Relaxed structures from a DFT study of an As dangling bond (backed by one Al, one Ga and one In) near the interface of Al2O3 on As-terminated In0.5Ga0.5As(001)

They can include metastable forms and reference structures, such as a clean host or a free molecule. Learned potentials proposed many of the starting structures, and made any amorphous part.

A periodic cell (Al116As112Ga48H7In48O162, charge -1), relaxed in HSE06:
493
Lattice="11.849 11.7451 0 -11.849 11.7451 0 -0.5169 -0.4714 31.2563" pbc="T T T"
As -10.948 12.413 0.229
As 0.939 12.478 0.227
As 7.95 13.805 0.242
As 4.158 16.469 0.202
As -3.714 7.725 0.278
As -3.898 13.789 0.27
As -3.705 19.488 0.272
As -1.182 4.822 0.395
As -1.192 16.586 0.402
H 5.257 17.504 0.385
As 0.692 6.484 0.486
As 0.677 18.248 0.499
As -8.371 9.378 0.641
As 3.486 9.37 0.636
As -2.237 9.684 0.649
As 9.625 9.696 0.646
In 0.017 2.749 1.536
In -6.043 8.723 1.533
In 5.812 8.7 1.532
In -6.247 14.881 1.528
Ga -9.159 11.518 1.621
Ga 2.673 11.484 1.605
In -0.051 14.496 1.558
Ga 2.74 5.619 1.741
Ga -3.339 11.757 1.736
In 5.738 14.693 1.668
Ga 8.55 11.747 1.762
Ga -2.818 5.919 1.869
In -0.132 8.59 1.86
Ga 2.635 17.467 1.902
Ga -2.838 17.677 1.877
In -0.126 20.369 1.877
As -7.684 13.117 2.978
As 4.132 13.069 3.011
As -4.456 4.405 3.114
As 4.215 7.148 3.105
As -1.752 13.119 3.105
As 10.112 13.151 3.099
As -4.473 16.138 3.064
As -4.597 10.171 3.202
As 7.257 10.166 3.195
As 4.197 18.95 3.171
As 1.46 4.135 3.258
As 1.406 10.121 3.283
As 1.424 15.857 3.285
As 1.417 21.89 3.297
As -1.689 7.29 3.51
As -1.687 19.047 3.505
Ga 2.83 8.603 4.623
In -6.194 11.689 4.604
In 5.67 11.662 4.627
Ga -8.99 14.466 4.649
Ga -3.161 14.57 4.553
Ga 8.708 14.57 4.583
In -0.1 5.632 4.737
In 5.739 5.714 4.652
In -0.244 11.608 4.65
In 11.599 11.623 4.654
Ga 2.859 14.474 4.679
In 5.724 17.471 4.676
Ga 2.813 20.391 4.68
Ga -3.191 8.754 4.757
Ga 8.66 8.755 4.765
In -0.121 17.392 4.758
As -1.802 4.242 6.148
As 4.186 4.215 6.14
As 1.469 7.174 6.148
As 4.134 10.142 6.111
As -7.706 10.172 6.129
As -10.418 13.038 6.116
As 1.429 13.028 6.117
As -4.524 13.101 6.068
As 7.328 13.099 6.077
As -1.822 15.981 6.139
As -4.559 18.964 6.15
As -4.555 7.224 6.156
As -1.797 10.186 6.196
As 10.052 10.192 6.198
As 4.185 15.962 6.16
As 1.457 18.924 6.166
In -0.161 2.778 7.579
Ga 2.811 5.699 7.594
Ga -3.161 5.754 7.601
In -6.124 8.71 7.623
In -0.166 8.654 7.587
In 5.725 8.703 7.62
Ga -9.079 11.592 7.625
Ga 2.774 11.576 7.616
Ga -3.172 11.662 7.599
Ga 8.679 11.659 7.61
In -6.078 14.525 7.624
In -0.17 14.523 7.57
In 5.774 14.519 7.635
Ga 2.801 17.449 7.608
Ga -3.167 17.499 7.6
In -0.176 20.407 7.602
As -4.515 4.289 9.094
As 1.414 4.264 9.061
As -1.789 7.215 9.078
As 4.144 7.187 9.061
As -10.438 10.123 9.098
As 1.411 10.118 9.093
As -4.513 10.179 9.08
As 7.332 10.174 9.081
As -7.693 13.063 9.095
As -1.775 13.088 9.062
As 4.154 13.053 9.091
As 10.075 13.09 9.066
As -4.517 16.032 9.092
As 1.407 16.003 9.061
As 4.144 18.937 9.064
As -1.796 18.958 9.081
In -0.191 -0.131 10.539
Ga -3.121 2.822 10.526
Ga 2.784 2.809 10.535
In -0.216 5.705 10.529
Ga 2.775 8.619 10.543
In -0.19 11.612 10.533
Ga 2.781 14.547 10.531
Ga -3.122 14.566 10.523
In -0.219 17.449 10.53
Ga 2.774 20.367 10.546
In 5.707 5.739 10.563
Ga -3.149 8.712 10.555
Ga 8.696 8.71 10.558
In -6.091 11.615 10.589
In 5.758 11.612 10.59
In 5.707 17.485 10.564
As -1.764 4.221 12.046
As -4.545 7.227 12.003
As 1.366 7.163 12.002
As -7.663 10.063 11.99
As 4.184 10.062 11.99
As -1.767 10.174 12.041
As 10.08 10.173 12.042
As -10.466 13.127 11.99
As -4.482 13.145 12.016
As 1.381 13.123 11.99
As 7.365 13.144 12.017
As -1.765 15.963 12.046
As 1.366 18.905 12.001
As -4.547 18.97 12.006
As 4.131 4.254 12.057
As 4.13 15.995 12.052
Ga -9.055 11.596 13.311
Ga 2.793 11.595 13.313
Ga -3.193 5.713 13.408
Ga -3.193 17.456 13.408
Ga 2.675 5.675 13.494
In -0.185 8.657 13.492
Ga -3.089 11.728 13.489
Ga 8.759 11.728 13.489
In -6.054 14.585 13.543
In 5.792 14.584 13.543
Ga 2.676 17.417 13.493
In -0.187 20.398 13.489
In -0.165 2.795 13.595
In -6.097 8.647 13.583
In 5.751 8.648 13.582
In -0.167 14.538 13.596
As -10.428 10.242 14.811
As 1.421 10.246 14.817
As -7.704 13.004 14.796
As 4.143 13.003 14.8
As -1.873 7.149 14.866
As 4.011 7.139 14.932
As -4.447 10.269 14.894
As 7.402 10.268 14.893
As -1.874 18.893 14.866
As 4.013 18.878 14.933
As -1.715 1.346 15.143
As 1.385 4.245 15.142
As -4.541 4.415 15.052
As -1.717 13.091 15.146
As 1.384 15.989 15.143
As -4.541 16.162 15.052
Ga -3.068 8.779 16.308
Ga 8.78 8.778 16.308
Ga -9.003 8.869 16.282
Ga 2.847 8.871 16.287
In -6.225 11.55 16.372
In 5.626 11.548 16.372
Ga -9.063 14.276 16.423
Ga 2.781 14.274 16.427
Ga -3.148 2.937 16.469
In -0.325 5.793 16.479
Ga -3.152 14.682 16.47
In -0.328 17.537 16.48
In 5.51 5.73 16.561
In -11.933 11.515 16.6
In -0.085 11.517 16.607
In 5.513 17.472 16.565
As -5.276 7.978 17.512
As 0.736 7.989 17.495
As 6.574 7.978 17.514
As 0.736 19.734 17.493
H -3.424 12.082 17.743
H 8.43 12.079 17.739
As -9.726 12.313 17.775
As 2.121 12.316 17.788
As -4.535 13.116 17.77
As 7.32 13.113 17.766
As -7.275 15.279 17.754
As 4.571 15.269 17.762
As -1.209 9.472 17.911
As -7.166 9.599 17.863
As 4.687 9.6 17.866
As -1.208 21.218 17.908
As -1.857 4.518 18.252
As -1.859 16.261 18.254
H 1.051 7.692 18.947
H 1.052 19.438 18.944
Al 3.014 3.954 19.444
Al 3.01 15.7 19.447
O -2.246 11.517 19.745
O 1.414 4.668 19.757
O -4.967 5.909 19.832
O 9.605 11.515 19.75
O 1.41 16.412 19.761
O -4.967 17.65 19.833
Al -0.16 3.754 19.869
Al 6.917 7.849 19.91
Al -4.933 7.852 19.909
Al -0.166 15.498 19.872
O -0.004 1.968 19.962
Al -3.211 5.722 19.98
O -0.008 13.711 19.971
Al -3.213 17.462 19.986
Al -10.279 12.801 20.07
Al 1.563 12.797 20.084
O -4.905 9.624 20.193
O 6.945 9.621 20.195
Al -4.39 13.494 20.2
Al 7.466 13.491 20.195
O -7.323 12.099 20.325
O 4.524 12.098 20.321
O -3.074 7.497 20.402
O -3.073 19.237 20.404
Al -1.444 1.061 20.507
O -2.717 2.343 20.526
Al -3.515 10.68 20.518
Al 8.334 10.678 20.52
Al -1.453 12.806 20.51
O -2.723 14.088 20.531
O 3.825 5.169 20.564
Al -6.217 10.827 20.633
Al 5.629 10.824 20.629
O -9.095 14.235 20.617
O 2.748 14.242 20.649
O 3.824 16.915 20.563
O -5.759 14.535 20.723
O 6.097 14.537 20.712
Al -7.358 13.707 20.779
Al 4.499 13.709 20.764
Al -6.373 5.755 20.878
Al 5.478 5.753 20.88
Al 2.137 5.844 21.046
O -4.721 11.916 20.955
O 7.126 11.915 20.95
Al 2.135 17.589 21.049
O -6.398 7.521 21.089
O 5.455 7.519 21.091
O -10.725 11.627 21.272
O 1.123 11.625 21.288
O 2.639 7.524 21.411
O 2.635 19.27 21.407
O -0.697 3.87 21.595
O -3.104 4.967 21.608
O 0.396 6.391 21.598
O -0.702 15.618 21.597
O -3.107 16.709 21.614
O 0.396 18.133 21.607
Al -2.013 8.258 21.668
Al -2.014 19.997 21.669
O -0.313 20.635 21.85
O -0.311 8.887 21.853
O -2.714 9.889 21.881
O 9.135 9.883 21.881
Al -2.512 3.33 22.019
Al -7.707 8.326 22.013
Al 4.147 8.319 22.02
O -7.11 10.042 22.023
O 4.737 10.037 22.021
Al -2.515 15.073 22.027
O -1.346 0.757 22.285
O -1.354 12.498 22.287
O -5.608 5.128 22.402
Al 1.086 7.854 22.391
Al -11.208 10.407 22.364
Al 0.638 10.401 22.378
O -5.609 16.876 22.407
Al 1.082 19.602 22.387
O 1.991 4.772 22.506
O -7.446 14.412 22.506
O 4.414 14.401 22.498
Al -5.673 15.076 22.471
Al 6.179 15.073 22.462
O 1.997 16.514 22.505
Al 0.191 4.996 22.632
O 7.796 14.3 22.648
Al 0.197 16.731 22.637
O -4.054 14.305 22.66
Al 2.719 14.949 22.746
Al 2.724 3.226 22.797
Al -3.928 5.899 22.924
Al -3.93 17.639 22.934
O -2.585 7.178 22.988
O -9.923 9.405 23.025
O 1.922 9.397 23.041
O -2.583 18.916 22.991
Al -2.128 10.862 23.234
Al 9.731 10.853 23.23
Al -0.431 1.86 23.337
O 1.246 2.44 23.321
Al -0.43 13.595 23.336
O 1.242 14.183 23.301
Al -7.056 10.985 23.588
Al 4.791 10.975 23.587
O -1.747 3.01 23.674
O -7.751 7.726 23.716
O 4.107 7.717 23.722
O -1.74 14.752 23.68
O -0.453 10.731 23.827
O -5.959 12.501 23.764
O 5.892 12.492 23.752
O -0.442 22.483 23.821
O -3.382 11.79 24.032
O 8.466 11.77 24.017
Al -4.388 13.248 24.042
Al 7.47 13.231 24.019
O 1.25 7.283 24.08
O -8.307 12.265 24.12
O 3.539 12.254 24.121
O 1.236 19.05 24.085
O -4.775 7.053 24.225
O -4.765 18.792 24.244
O -0.407 5.176 24.316
O -5.731 14.899 24.318
O 6.117 14.896 24.311
O -0.398 16.919 24.323
O -3.537 4.859 24.387
O -5.723 10.016 24.377
O 6.126 10.008 24.376
Al 4.637 13.681 24.439
O -3.533 16.599 24.397
O 9.043 9.44 24.521
O -2.82 9.453 24.516
Al -7.213 13.69 24.461
O 3.231 3.313 24.633
Al -3.067 7.732 24.619
Al -9.273 8.577 24.558
Al 2.577 8.557 24.571
O 3.227 15.037 24.612
Al -3.049 19.463 24.628
Al -6.468 7.181 24.783
Al 5.386 7.17 24.797
O -8.089 9.972 24.848
Al -1.891 4.296 24.902
O 3.762 9.961 24.852
Al -1.884 16.038 24.907
O -0.031 1.407 25.012
Al 7.706 10.449 24.96
Al -4.149 10.467 24.968
O -0.006 13.133 24.999
Al -5.176 4.631 25.102
Al -5.169 16.369 25.124
Al 1.518 2.399 25.223
Al 1.536 14.126 25.206
O 5.114 5.469 25.286
Al 0.83 6.077 25.321
O 5.105 17.219 25.258
Al 0.82 17.844 25.32
Al -11.976 11.466 25.402
Al -0.131 11.458 25.407
Al 3.021 11.439 25.674
Al -8.827 11.454 25.671
O -3.977 13.411 25.841
O 7.897 13.411 25.809
Al 3.593 16.353 25.807
Al 3.599 4.611 25.856
O -10.491 10.745 25.936
O 1.354 10.734 25.939
O 2.475 17.644 25.936
O 2.484 5.905 25.95
O -2.315 6.999 25.961
Al -6.535 9.845 25.996
Al 5.315 9.835 25.995
O -2.267 18.725 25.955
O 0.991 3.707 26.237
O 0.995 15.417 26.237
O -6.525 8.085 26.312
O 5.322 8.08 26.322
O 2.228 8.424 26.327
O 2.467 13.04 26.28
O -9.384 13.055 26.267
O -6.919 13.747 26.28
O 4.942 13.717 26.259
O 2.226 20.182 26.311
O -1.99 3.454 26.448
O -1.525 11.805 26.489
O 10.325 11.79 26.483
O -1.989 15.194 26.451
Al -2.324 1.669 26.607
O 7.11 10.237 26.594
O -4.749 10.252 26.599
Al -2.347 13.414 26.625
O 6.813 15.84 26.748
Al -5.31 14.082 26.813
Al 6.555 14.078 26.761
O -5.028 15.842 26.772
O 0.277 6.727 26.867
O -7.434 11.115 26.87
O 4.421 11.107 26.871
O 0.303 18.453 26.906
Al -1.268 7.552 27.226
Al -1.257 19.294 27.247
O -0.717 9.256 27.262
Al 1.131 9.538 27.339
O -0.7 20.992 27.257
Al 1.14 21.301 27.344
O 3.511 15.594 27.447
O 3.477 3.864 27.503
Al 2.133 6.952 27.506
Al 3.501 13.773 27.536
Al 2.15 18.73 27.471
Al -8.383 13.789 27.557
Al 1.131 3.69 27.983
Al -6.64 7.613 28.048
Al -1.23 10.828 27.993
Al 10.628 10.816 27.986
Al 1.113 15.395 27.973
Al 5.2 7.606 28.059
O 3.836 18.265 28.242
Al -2.15 3.705 28.313
Al -5.09 4.84 28.348
O 3.84 6.512 28.283
Al -4.172 10.031 28.267
Al 7.697 10.01 28.255
Al -2.154 15.456 28.313
O -2.475 1.931 28.371
O -5.263 6.572 28.427
O 6.603 6.593 28.43
O -3.48 8.475 28.402
O 8.431 8.466 28.375
O -11.385 11.111 28.375
O 0.459 11.124 28.375
O -2.489 13.69 28.383
O 6.899 13.761 28.422
Al -5.083 16.601 28.366
O -4.973 13.79 28.48
O 1.808 2.102 28.573
Al -7.106 11.235 28.637
Al 4.753 11.207 28.637
O 1.858 13.868 28.612
O -0.491 4.102 28.679
O 1.632 5.37 28.665
O 1.769 8.447 28.662
O -2.811 11.128 28.712
O 9.05 11.113 28.709
O -0.488 15.843 28.675
O 1.689 17.026 28.7
O 1.786 20.188 28.653
O -3.385 4.906 28.756
O -1.521 6.763 28.815
O -7.144 9.152 28.771
O 4.705 9.157 28.775
O -3.373 16.67 28.76
O -1.492 18.499 28.835
O -7.405 13.082 28.89
O 4.457 13.073 28.895
O -5.317 11.181 29.009
O 6.55 11.163 29.003
Al 3.618 16.63 28.969
Al 3.662 4.884 29.082
Al -3.415 6.863 29.098
Al -3.397 18.608 29.102
O -8.876 11.037 29.173
O 2.978 11.034 29.171
Al 7.996 12.544 29.2
Al -3.87 12.562 29.237
O 5.427 15.831 29.209
Al -0.103 5.738 29.343
Al 1.554 12.195 29.343
O -6.403 15.873 29.25
Al -0.078 17.468 29.348
Al -10.309 12.201 29.355
Al -8.782 9.28 29.58
Al 3.059 9.273 29.578
Al -6.237 14.122 29.747
Al 5.67 14.09 29.694
H -2.357 9.42 30.47
H -2.338 21.189 30.471
As 3.144 3.707 31.236
